Relaxed structures from a DFT study of an O vacancy near the interface of Al2SiO5 on GaN(0001)

They can include metastable forms and reference structures, such as a clean host or a free molecule. Learned potentials proposed many of the starting structures, and made any amorphous part.

A reaction's end (Al30Ga75H5N75O75Si15, charge +1), relaxed in r2SCAN:
275
Lattice="11.4785 0 0 -0.4415 11.47 0 0.5053 -0.5656 23.5528" pbc="T T T"
N 3.58 0.914 0.026
N 7.232 8.601 0.044
N 0.984 10.121 0.034
N 0.462 1.655 0.065
N 2.694 3.953 0.077
N 8.069 5.539 0.07
N 10.278 7.832 0.052
N 9.374 10.86 0.074
Ga 8.448 0.701 0.513
Ga 5.377 1.482 0.491
Ga 3.634 7.527 0.531
Ga 7.562 3.726 0.562
Ga 4.506 4.503 0.573
Ga 1.408 5.282 0.622
Ga 9.871 5.993 0.606
Ga 6.696 6.817 0.627
Ga 5.838 9.823 0.561
Ga 2.807 10.544 0.588
Ga 2.24 2.184 0.691
Ga 10.684 2.994 0.661
Ga 0.578 8.317 0.652
Ga 8.936 9.067 0.723
Ga -0.338 11.368 0.72
N 8.463 0.673 2.487
N 5.392 1.435 2.472
N 7.59 3.729 2.522
N 4.507 4.484 2.543
N 3.611 7.549 2.525
N 5.84 9.87 2.525
N 2.287 2.181 2.614
N 10.683 2.969 2.601
N 1.419 5.281 2.574
N 9.821 6.026 2.565
N 6.72 6.798 2.579
N 0.556 8.319 2.584
N 8.943 9.088 2.639
N 2.75 10.606 2.551
N -0.353 11.367 2.636
Ga 6.707 0.175 3.173
Ga 3.64 0.913 3.194
Ga 8.903 2.454 3.183
Ga 5.826 3.216 3.169
Ga 2.746 3.987 3.191
Ga 11.137 4.757 3.22
Ga 8.043 5.515 3.184
Ga 4.941 6.275 3.166
Ga 1.878 7.048 3.227
Ga 10.269 7.802 3.231
Ga 7.151 8.583 3.205
Ga 4.073 9.328 3.173
Ga 0.997 10.102 3.234
Ga 9.345 10.885 3.231
Ga 0.523 1.689 3.253
N 6.715 0.172 5.135
N 8.916 2.45 5.143
N 5.829 3.217 5.13
N 8.044 5.512 5.142
N 4.942 6.275 5.124
N 4.067 9.338 5.139
N 3.629 0.921 5.157
N 0.531 1.685 5.2
N 2.738 3.979 5.152
N 11.136 4.748 5.167
N 1.863 7.049 5.175
N 10.263 7.815 5.179
N 7.152 8.582 5.158
N 0.98 10.109 5.184
N 9.356 10.882 5.178
Ga 11.567 -0.1 5.831
Ga 8.473 0.677 5.807
Ga 5.39 1.441 5.786
Ga 2.305 2.2 5.807
Ga 10.68 2.966 5.794
Ga 7.593 3.728 5.774
Ga 4.505 4.499 5.772
Ga 1.426 5.259 5.796
Ga 9.81 6.026 5.785
Ga 6.703 6.785 5.763
Ga 3.639 7.551 5.786
Ga 0.55 8.328 5.825
Ga 8.922 9.088 5.795
Ga 5.825 9.856 5.785
Ga 2.749 10.606 5.811
N 5.383 1.444 7.743
N 7.596 3.727 7.735
N 4.497 4.499 7.729
N 1.427 5.26 7.748
N 9.82 6.029 7.733
N 6.697 6.781 7.714
N 3.642 7.544 7.731
N 5.822 9.857 7.742
N 11.557 -0.103 7.801
N 8.481 0.675 7.769
N 2.296 2.195 7.779
N 10.687 2.966 7.751
N 0.561 8.343 7.784
N 8.929 9.085 7.751
N 2.738 10.603 7.779
Ga 8.04 5.53 8.326
Ga 7.151 8.561 8.346
Ga 6.705 0.171 8.374
Ga 3.629 0.913 8.396
Ga 0.517 1.688 8.399
Ga 8.927 2.466 8.385
Ga 5.817 3.238 8.364
Ga 2.747 3.992 8.393
Ga 11.142 4.752 8.364
Ga 4.942 6.27 8.403
Ga 1.889 7.044 8.383
Ga 10.266 7.815 8.37
Ga 4.062 9.309 8.402
Ga 9.342 10.856 8.433
Ga 0.979 10.126 8.462
N 6.694 0.187 10.336
N 5.81 3.253 10.316
N 11.153 4.753 10.325
N 8.055 5.553 10.265
N 1.903 7.04 10.319
N 10.299 7.81 10.317
N 7.142 8.551 10.274
N 4.06 9.28 10.347
N 3.624 0.908 10.365
N 0.497 1.687 10.374
N 8.936 2.485 10.359
N 2.738 3.992 10.37
N 4.937 6.249 10.369
N 9.301 10.852 10.424
N 0.963 10.16 10.488
Ga 5.378 1.461 10.926
Ga 2.284 2.194 10.894
Ga 7.588 3.796 10.863
Ga 9.817 6.039 10.871
Ga 6.701 6.789 10.928
Ga 0.585 8.305 10.928
Ga 5.83 9.835 10.883
Ga 8.436 0.711 10.972
Ga 10.694 3.002 10.986
Ga 4.496 4.499 11.048
Ga 1.43 5.29 10.951
Ga 8.89 9.008 11.009
Ga 11.479 -0.068 11.06
Ga 3.643 7.518 11.114
Ga 2.805 10.577 11.057
H 8.929 8.65 12.493
O 7.542 3.862 12.72
O 9.764 5.696 12.732
O 6.79 6.49 12.747
O 1.015 8.135 12.735
O 6.001 9.776 12.672
O 5.434 1.788 12.791
O 2.245 2.07 12.766
O 3.365 10.431 12.8
O 11.063 0.413 12.926
O 8.274 1.061 12.861
O 11.096 3.173 12.902
O 4.188 4.167 12.929
O 1.198 5.451 12.859
O 3.604 7.104 12.914
Al 7.066 2.289 13.405
Al 0.62 1.8 13.528
Al 11.142 4.858 13.478
Al 8.146 5.475 13.528
Al 3.864 2.187 13.634
Al 2.147 6.691 13.757
Al 9.502 0.247 13.912
Si 0.569 8.827 14.131
Si 6.491 10.082 14.12
O 8.147 10.14 14.063
O 1.316 10.241 14.306
Si 2.888 10.734 14.286
Si 4.266 4.782 14.447
Al 6.312 7.122 14.383
O 10.504 8.899 14.353
O 3.517 0.805 14.654
O 8.089 7.124 14.661
O 8.678 4.548 14.934
O 5.526 5.645 14.897
Al 8.893 8.67 14.859
O 6.387 -0.272 15.131
O 6.947 2.437 15.071
O 4.027 3.251 15.144
O 2.945 5.547 15.1
O 1.157 7.572 15.07
O 5.977 8.756 15.066
O 0.855 1.787 15.205
O 11.184 5.272 15.253
O 9.719 0.847 15.484
O 3.518 10.011 15.682
Si 9.758 4.798 16.029
Al 0.116 6.799 16.44
O 8.841 9.32 16.422
Al 5.329 10.122 16.38
Al 1.089 0.831 16.562
Si 6.629 2.509 16.591
Al 3.363 2.628 16.752
O 10.11 3.398 16.831
O 0.867 10.597 16.786
H 5.298 1.852 16.909
Al 9.451 1.426 17.05
O 1.791 3.6 16.97
Al 2.835 5.207 16.968
O 9.741 6.149 16.974
O 6.667 3.961 17.25
Al 2.767 10.671 17.237
O 2.771 1.028 17.257
O 1.489 6.259 17.431
O 11.236 8.216 17.389
O 7.684 1.576 17.479
Al 11.713 3.264 17.67
O 4.02 3.988 17.735
O 3.918 6.686 17.681
O 6.653 9.872 17.729
O 6.748 6.826 17.774
O 11.356 1.415 17.859
Si 0.479 9.491 17.938
Si 8.301 9.656 17.85
O 4.404 10.686 17.9
O 2.109 9.14 18.189
O 9.367 -0.257 18.267
Al 8.478 6.706 18.263
Si 5.348 6.925 18.55
Al 2.437 7.405 18.478
Al 5.583 4.112 18.602
O 8.621 8.402 18.819
O 11.326 4.088 19.144
O 11.315 10.293 19.143
Al 10.77 0.207 19.248
Al 5.515 10.085 19.163
Al 7.533 1.708 19.346
O 9.182 2.488 19.275
O 8.824 5.251 19.257
O 4.96 8.333 19.28
O 6.184 2.796 19.605
Si 9.76 4.022 19.619
O 5.379 5.604 19.552
O 7.074 0.049 19.897
O 2.062 6.962 20.054
O 10.677 0.901 20.916
O 5.324 10.044 21.048
O 10.1 3.733 21.244
O 1.734 -0.383 21.303
O 7.685 1.959 21.281
O 1.418 2.554 21.294
O 2.326 4.718 21.294
O 9.367 7.282 21.3
O 6.352 7.497 21.33
O 8.018 9.843 21.303
O 4.607 2.596 21.396
O 0.241 5.993 21.442
O 0.215 8.634 21.432
O 2.914 9.036 21.351
Si 6.237 2.919 21.501
O 6.688 4.462 21.471
Al 5.674 5.873 21.523
Si 2.432 6.344 21.492
O 4.057 6.68 21.493
Al 4.599 8.447 21.511
Si 6.737 10.794 21.457
Al 9.437 2.093 21.605
Al 0.449 4.213 21.552
Al 7.924 8.133 21.705
Al 0.835 0.983 21.767
Al 3.048 3.196 21.785
Si 10.859 7.295 21.845
Si 1.503 9.577 21.812
H 4.032 0.348 22.558
H 8.534 4.985 22.602
H 9.888 10.219 22.608
N 7.173 -0.349 23.232
N 6.319 2.675 23.394
N 2.309 6.509 23.358
N 9.454 1.914 23.465
N 11.68 4.151 23.496
N 5.476 5.706 23.522
N 4.623 8.733 23.48

A reaction's end (Al30Ga75H5N75O75Si15, charge +1), relaxed in r2SCAN:
275
Lattice="11.4785 0 0 -0.4415 11.47 0 0.5053 -0.5656 23.5528" pbc="T T T"
N 3.572 0.887 0.018
N 0.454 1.63 0.048
N 10.27 7.802 0.045
N 7.224 8.578 0.049
N 0.972 10.093 0.03
N 2.683 3.927 0.057
N 8.06 5.51 0.066
N 9.364 10.833 0.074
Ga 8.434 0.659 0.538
Ga 5.367 1.457 0.489
Ga 3.622 7.493 0.527
Ga 7.55 3.707 0.576
Ga 4.499 4.472 0.553
Ga 1.386 5.252 0.589
Ga 9.865 5.963 0.59
Ga 6.688 6.793 0.623
Ga 0.568 8.289 0.642
Ga 5.824 9.789 0.567
Ga 2.796 10.516 0.584
Ga 2.232 2.159 0.677
Ga 10.692 2.971 0.666
Ga 8.931 9.037 0.722
Ga -0.346 11.344 0.713
N 8.454 0.65 2.501
N 5.385 1.418 2.469
N 7.58 3.712 2.528
N 4.5 4.463 2.527
N 1.407 5.262 2.55
N 3.603 7.527 2.52
N 5.83 9.852 2.528
N 2.742 10.588 2.547
N 2.279 2.163 2.602
N 10.679 2.951 2.602
N 9.814 6.005 2.553
N 6.712 6.781 2.576
N 0.548 8.301 2.577
N 8.937 9.069 2.637
N -0.361 11.35 2.631
Ga 6.695 0.157 3.178
Ga 3.631 0.896 3.19
Ga 8.897 2.437 3.183
Ga 5.815 3.199 3.17
Ga 2.736 3.971 3.176
Ga 11.13 4.742 3.216
Ga 8.037 5.5 3.183
Ga 4.934 6.255 3.159
Ga 1.868 7.027 3.217
Ga 10.262 7.782 3.226
Ga 7.144 8.566 3.204
Ga 4.062 9.309 3.172
Ga 0.989 10.084 3.23
Ga 9.34 10.864 3.235
Ga 0.519 1.67 3.252
N 6.707 0.164 5.137
N 8.911 2.442 5.141
N 5.822 3.208 5.128
N 2.731 3.971 5.139
N 8.038 5.505 5.14
N 4.937 6.267 5.119
N 4.06 9.331 5.137
N 3.622 0.912 5.152
N 0.525 1.676 5.197
N 11.13 4.74 5.162
N 1.855 7.04 5.166
N 10.255 7.808 5.176
N 7.146 8.575 5.156
N 0.973 10.101 5.18
N 9.351 10.873 5.18
Ga 11.561 -0.108 5.833
Ga 8.467 0.671 5.809
Ga 5.382 1.433 5.786
Ga 2.299 2.192 5.802
Ga 10.675 2.958 5.793
Ga 7.588 3.721 5.771
Ga 4.497 4.492 5.766
Ga 1.42 5.252 5.789
Ga 9.805 6.019 5.783
Ga 6.696 6.781 5.761
Ga 3.632 7.545 5.78
Ga 0.544 8.321 5.821
Ga 8.914 9.081 5.798
Ga 5.818 9.849 5.788
Ga 2.742 10.599 5.811
N 5.378 1.445 7.741
N 7.593 3.728 7.731
N 4.492 4.501 7.722
N 1.422 5.264 7.739
N 9.815 6.032 7.731
N 6.694 6.788 7.713
N 3.637 7.55 7.727
N 5.818 9.861 7.744
N 11.55 -0.101 7.802
N 8.476 0.679 7.769
N 2.289 2.195 7.774
N 10.682 2.967 7.75
N 0.555 8.347 7.78
N 8.92 9.09 7.754
N 2.733 10.604 7.78
Ga 8.034 5.533 8.32
Ga 6.702 0.175 8.379
Ga 3.624 0.915 8.396
Ga 0.511 1.689 8.402
Ga 8.922 2.467 8.39
Ga 5.813 3.24 8.358
Ga 2.741 3.994 8.383
Ga 11.138 4.754 8.359
Ga 4.938 6.274 8.394
Ga 1.884 7.049 8.375
Ga 10.259 7.821 8.369
Ga 7.145 8.569 8.358
Ga 4.062 9.314 8.406
Ga 9.336 10.862 8.44
Ga 0.972 10.131 8.464
N 6.693 0.203 10.338
N 5.809 3.263 10.307
N 11.152 4.766 10.318
N 8.05 5.563 10.258
N 1.9 7.055 10.31
N 10.29 7.826 10.315
N 7.136 8.57 10.293
N 3.62 0.918 10.364
N 0.49 1.697 10.379
N 8.933 2.496 10.366
N 2.732 4 10.355
N 4.936 6.263 10.356
N 4.066 9.296 10.355
N 9.295 10.87 10.43
N 0.954 10.175 10.491
Ga 5.375 1.475 10.927
Ga 2.28 2.206 10.891
Ga 7.582 3.807 10.861
Ga 1.432 5.303 10.939
Ga 9.812 6.053 10.855
Ga 6.698 6.799 10.921
Ga 0.578 8.318 10.924
Ga 5.829 9.858 10.913
Ga 8.431 0.723 10.997
Ga 10.691 3.018 10.988
Ga 4.493 4.512 11.025
Ga 8.889 9.028 11.022
Ga 11.466 -0.052 11.079
Ga 3.642 7.531 11.103
Ga 2.799 10.589 11.057
H 8.947 8.713 12.515
O 7.534 3.891 12.718
O 9.766 5.723 12.714
O 6.81 6.528 12.743
O 1.008 8.157 12.726
O 6.043 9.928 12.706
O 5.426 1.814 12.788
O 2.24 2.085 12.764
O 1.215 5.481 12.843
O 3.364 10.438 12.798
O 8.265 1.089 12.885
O 11.104 3.207 12.901
O 4.186 4.216 12.886
O 3.623 7.14 12.905
O 11.038 0.449 12.955
Al 7.054 2.324 13.418
Al 0.617 1.827 13.536
Al 11.152 4.899 13.454
Al 8.156 5.494 13.519
Al 3.853 2.202 13.627
Al 2.177 6.707 13.755
Al 9.492 0.332 13.985
Si 0.587 8.842 14.13
O 8.192 10.181 14.134
Si 6.537 10.13 14.169
O 1.307 10.269 14.299
Si 2.884 10.746 14.281
Si 4.272 4.81 14.41
Al 6.326 7.134 14.381
O 10.53 8.843 14.412
O 3.526 0.816 14.651
O 8.095 7.145 14.676
O 8.723 4.563 14.912
O 5.542 5.653 14.878
Al 8.914 8.683 14.919
O 6.948 2.452 15.085
O 4.033 3.289 15.089
O 2.958 5.568 15.08
O 1.236 7.618 15.065
O 5.979 8.769 15.054
O 0.808 1.78 15.21
O 11.199 5.375 15.215
O 6.454 -0.278 15.26
O 9.597 0.989 15.557
O 3.525 10.012 15.667
Si 9.792 4.889 15.997
Al 0.17 6.852 16.401
Al 5.306 10.034 16.39
Si 6.323 2.492 16.534
O 8.856 9.321 16.486
Al 1.209 0.942 16.604
Al 3.805 2.514 16.787
O 10.226 3.516 16.813
O 0.915 10.673 16.801
H 7.461 0.483 17.037
O 1.878 3.564 17.006
Al 2.846 5.138 16.951
O 9.737 6.2 16.967
Al 9.519 1.789 17.058
Al 2.788 10.68 17.236
O 2.886 1.039 17.279
O 6.843 3.829 17.311
O 7.572 1.379 17.415
O 1.493 6.23 17.405
O 11.271 8.257 17.352
Al 0.342 3.325 17.713
O 4.122 4.05 17.721
O 3.915 6.688 17.687
O 6.726 6.788 17.733
O 6.661 9.854 17.756
O 11.381 1.47 17.866
Si 0.51 9.531 17.914
Si 8.314 9.618 17.928
O 4.414 10.623 17.905
Al 8.453 6.671 18.243
O 2.124 9.131 18.171
O 9.31 -0.344 18.433
Si 5.342 6.898 18.544
Al 2.422 7.383 18.459
Al 5.687 4.107 18.591
O 8.593 8.328 18.859
O 9.139 2.484 18.961
O 11.349 10.318 19.129
Al 10.765 0.205 19.22
O 11.331 4.073 19.2
O 8.805 5.212 19.224
Al 5.502 10.043 19.186
O 4.982 8.298 19.302
Al 7.533 1.644 19.36
O 6.217 2.77 19.628
Si 9.729 3.974 19.561
O 5.431 5.587 19.558
O 7.006 0.029 19.928
O 2.04 6.934 20.039
O 10.667 0.9 20.901
O 5.297 10.006 21.073
O 7.757 1.95 21.23
O 10.029 3.632 21.174
O 1.736 -0.419 21.305
O 1.42 2.52 21.258
O 2.301 4.695 21.268
O 9.342 7.252 21.308
O 7.994 9.819 21.303
O 4.614 2.612 21.384
O 11.661 5.948 21.412
O 6.338 7.475 21.355
O 0.198 8.601 21.426
O 2.899 8.979 21.358
Si 6.254 2.907 21.476
Al 0.424 4.178 21.468
O 6.719 4.446 21.475
Al 5.68 5.842 21.512
Si 2.433 6.319 21.471
O 4.056 6.634 21.474
Al 4.592 8.404 21.516
Si 6.709 10.756 21.475
Al 0.839 0.955 21.747
Al 9.455 2.028 21.698
Al 7.91 8.11 21.707
Al 3.041 3.18 21.761
Si 10.838 7.261 21.834
Si 1.491 9.538 21.808
H 4.026 0.317 22.55
H 8.511 4.95 22.598
H 9.871 10.195 22.608
N 7.162 -0.374 23.24
N 2.295 6.48 23.337
N 6.328 2.639 23.368
N 11.658 4.114 23.449
N 9.446 1.877 23.521
N 5.469 5.676 23.514
N 4.61 8.699 23.484

A reaction's end (Al30Ga75H5N75O75Si15, charge +1), relaxed in HSE06:
275
Lattice="11.4785 0 0 -0.4415 11.47 0 0.5053 -0.5656 23.5528" pbc="T T T"
N 3.577 0.919 0.037
N 0.982 10.127 0.048
N 0.46 1.659 0.073
N 2.693 3.957 0.093
N 8.067 5.542 0.08
N 10.277 7.837 0.068
N 7.23 8.6 0.058
N 9.371 10.863 0.081
Ga 8.448 0.711 0.503
Ga 5.375 1.484 0.495
Ga 3.632 7.532 0.536
Ga 7.564 3.726 0.557
Ga 4.505 4.506 0.583
Ga 1.412 5.289 0.635
Ga 9.866 6 0.621
Ga 6.693 6.817 0.636
Ga 5.838 9.827 0.565
Ga 2.806 10.55 0.598
Ga 2.237 2.187 0.7
Ga 10.677 2.995 0.658
Ga 0.578 8.322 0.662
Ga 8.933 9.073 0.731
Ga -0.342 11.372 0.726
N 8.461 0.679 2.483
N 5.391 1.437 2.476
N 7.589 3.73 2.52
N 3.61 7.552 2.531
N 5.839 9.873 2.529
N 2.285 2.184 2.622
N 10.678 2.971 2.6
N 4.506 4.487 2.551
N 1.419 5.285 2.584
N 9.818 6.03 2.575
N 6.717 6.8 2.587
N 0.554 8.323 2.593
N 8.94 9.091 2.645
N 2.749 10.609 2.559
N -0.355 11.37 2.641
Ga 6.707 0.179 3.172
Ga 3.639 0.916 3.198
Ga 8.9 2.457 3.182
Ga 5.826 3.217 3.169
Ga 2.745 3.989 3.196
Ga 11.135 4.758 3.221
Ga 8.039 5.515 3.187
Ga 4.939 6.278 3.17
Ga 1.877 7.052 3.233
Ga 10.267 7.806 3.236
Ga 7.149 8.585 3.208
Ga 4.072 9.331 3.177
Ga 0.995 10.106 3.238
Ga 9.341 10.89 3.231
Ga 0.519 1.692 3.254
N 6.713 0.173 5.134
N 8.914 2.452 5.142
N 5.828 3.218 5.13
N 8.041 5.512 5.144
N 4.94 6.277 5.128
N 4.065 9.34 5.141
N 3.628 0.923 5.159
N 0.529 1.687 5.2
N 2.737 3.981 5.155
N 11.134 4.75 5.167
N 1.861 7.051 5.178
N 10.26 7.818 5.183
N 7.15 8.584 5.16
N 0.978 10.111 5.186
N 9.353 10.885 5.178
Ga 11.564 -0.098 5.829
Ga 8.47 0.68 5.805
Ga 5.388 1.443 5.785
Ga 2.304 2.201 5.806
Ga 10.678 2.968 5.792
Ga 7.591 3.729 5.773
Ga 4.504 4.5 5.772
Ga 1.424 5.26 5.794
Ga 9.808 6.027 5.783
Ga 6.701 6.787 5.762
Ga 3.638 7.553 5.786
Ga 0.548 8.33 5.824
Ga 8.919 9.09 5.793
Ga 5.823 9.858 5.784
Ga 2.747 10.608 5.811
N 5.382 1.446 7.741
N 10.684 2.967 7.748
N 7.594 3.727 7.733
N 4.496 4.499 7.728
N 1.425 5.26 7.745
N 9.817 6.029 7.731
N 6.695 6.782 7.713
N 3.64 7.544 7.731
N 8.926 9.087 7.748
N 5.82 9.859 7.74
N 11.555 -0.101 7.797
N 8.478 0.677 7.766
N 2.295 2.196 7.777
N 0.559 8.344 7.781
N 2.736 10.605 7.777
Ga 8.037 5.53 8.322
Ga 7.148 8.562 8.342
Ga 6.703 0.172 8.37
Ga 3.628 0.914 8.392
Ga 0.516 1.69 8.392
Ga 8.925 2.467 8.38
Ga 5.815 3.238 8.362
Ga 2.746 3.993 8.387
Ga 11.139 4.752 8.358
Ga 4.94 6.27 8.399
Ga 1.886 7.044 8.375
Ga 10.264 7.815 8.363
Ga 4.06 9.31 8.398
Ga 9.34 10.858 8.425
Ga 0.977 10.127 8.455
N 6.692 0.187 10.33
N 5.809 3.252 10.315
N 11.151 4.752 10.317
N 8.053 5.549 10.26
N 1.897 7.038 10.309
N 10.298 7.808 10.309
N 7.138 8.55 10.27
N 4.058 9.278 10.343
N 3.625 0.909 10.362
N 0.497 1.689 10.365
N 8.936 2.487 10.353
N 2.735 3.992 10.363
N 4.936 6.246 10.364
N 9.3 10.856 10.415
N 0.96 10.16 10.477
Ga 5.379 1.462 10.926
Ga 2.284 2.194 10.888
Ga 7.587 3.793 10.862
Ga 1.425 5.289 10.941
Ga 9.815 6.038 10.861
Ga 6.701 6.786 10.919
Ga 0.582 8.306 10.917
Ga 5.828 9.835 10.878
Ga 11.478 -0.065 11.045
Ga 8.434 0.713 10.961
Ga 10.695 3.002 10.977
Ga 4.492 4.497 11.04
Ga 8.89 9.009 10.991
Ga 2.803 10.577 11.046
Ga 3.636 7.513 11.101
H 8.933 8.654 12.482
O 7.543 3.856 12.719
O 9.763 5.687 12.72
O 6.797 6.486 12.739
O 1.009 8.134 12.724
O 5.991 9.792 12.669
O 5.437 1.793 12.793
O 2.243 2.072 12.76
O 1.188 5.447 12.848
O 3.345 10.43 12.793
O 11.065 0.415 12.91
O 8.274 1.061 12.851
O 11.099 3.171 12.893
O 4.183 4.161 12.924
O 3.588 7.09 12.896
Al 7.07 2.287 13.413
Al 0.619 1.8 13.521
Al 11.136 4.853 13.472
Al 8.15 5.472 13.519
Al 3.862 2.184 13.628
Al 2.14 6.679 13.744
Al 9.503 0.24 13.888
O 8.148 10.134 14.044
Si 0.567 8.812 14.123
Si 6.494 10.075 14.114
O 10.505 8.89 14.342
O 1.319 10.218 14.318
Si 2.883 10.728 14.28
Si 4.263 4.778 14.438
Al 6.318 7.115 14.372
O 3.506 0.8 14.641
O 8.09 7.12 14.649
Al 8.893 8.665 14.842
O 8.689 4.554 14.925
O 5.52 5.645 14.877
O 6.403 -0.285 15.133
O 6.976 2.425 15.084
O 4.031 3.247 15.138
O 2.946 5.539 15.095
O 1.151 7.554 15.053
O 5.982 8.748 15.051
O 0.853 1.78 15.199
O 11.186 5.264 15.248
O 9.726 0.828 15.459
O 3.53 10.018 15.674
Si 9.764 4.794 16.024
Al 0.123 6.793 16.435
O 8.829 9.312 16.403
Al 5.337 10.117 16.376
Al 1.106 0.836 16.556
Si 6.653 2.51 16.602
Al 3.356 2.636 16.742
O 10.105 3.392 16.825
O 0.893 10.606 16.793
H 5.333 1.838 16.919
Al 9.463 1.378 17.026
O 1.788 3.597 16.966
Al 2.839 5.207 16.964
O 9.75 6.142 16.969
O 2.787 1.035 17.248
Al 2.78 10.672 17.228
O 6.667 3.958 17.26
O 1.497 6.261 17.427
O 11.252 8.224 17.365
O 7.725 1.599 17.502
Al 11.703 3.259 17.654
O 4.02 3.984 17.725
O 3.924 6.677 17.688
O 6.66 9.866 17.728
O 11.349 1.407 17.844
O 6.754 6.812 17.794
Si 8.306 9.644 17.835
Si 0.498 9.489 17.928
O 4.414 10.673 17.895
O 9.384 -0.271 18.247
O 2.12 9.132 18.179
Al 8.486 6.699 18.26
Al 2.447 7.399 18.48
Al 5.577 4.105 18.606
Si 5.351 6.914 18.56
O 8.635 8.395 18.8
O 11.326 4.081 19.124
O 11.33 10.288 19.131
Al 10.78 0.195 19.243
Al 5.522 10.073 19.162
O 8.846 5.259 19.263
O 4.967 8.326 19.277
Al 7.529 1.715 19.369
O 9.178 2.497 19.371
O 6.173 2.792 19.614
Si 9.78 4.036 19.633
O 5.37 5.595 19.558
O 7.085 0.043 19.904
O 2.07 6.962 20.056
O 10.689 0.9 20.904
O 5.325 10.038 21.043
O 1.732 -0.381 21.32
O 7.662 1.954 21.301
O 1.419 2.563 21.32
O 10.131 3.762 21.258
O 2.323 4.723 21.317
O 9.375 7.288 21.319
O 6.347 7.493 21.346
O 8.009 9.831 21.314
O 4.601 2.6 21.41
O 2.91 9.035 21.37
Si 6.227 2.919 21.516
O 6.672 4.462 21.482
Al 5.661 5.873 21.539
O 0.275 6.014 21.471
Si 2.415 6.352 21.504
O 4.047 6.683 21.507
Al 4.595 8.448 21.529
O 0.216 8.643 21.452
Si 6.735 10.787 21.46
Al 9.435 2.111 21.56
Al 0.461 4.224 21.597
Al 7.921 8.124 21.723
Al 0.833 0.988 21.774
Al 3.047 3.203 21.805
Si 1.504 9.583 21.829
Si 10.865 7.305 21.865
H 4.025 0.353 22.572
H 8.534 4.993 22.614
H 9.888 10.217 22.617
N 7.169 -0.35 23.233
N 9.454 1.92 23.439
N 6.314 2.678 23.405
N 2.309 6.516 23.373
N 11.681 4.161 23.522
N 5.472 5.709 23.536
N 4.622 8.739 23.492
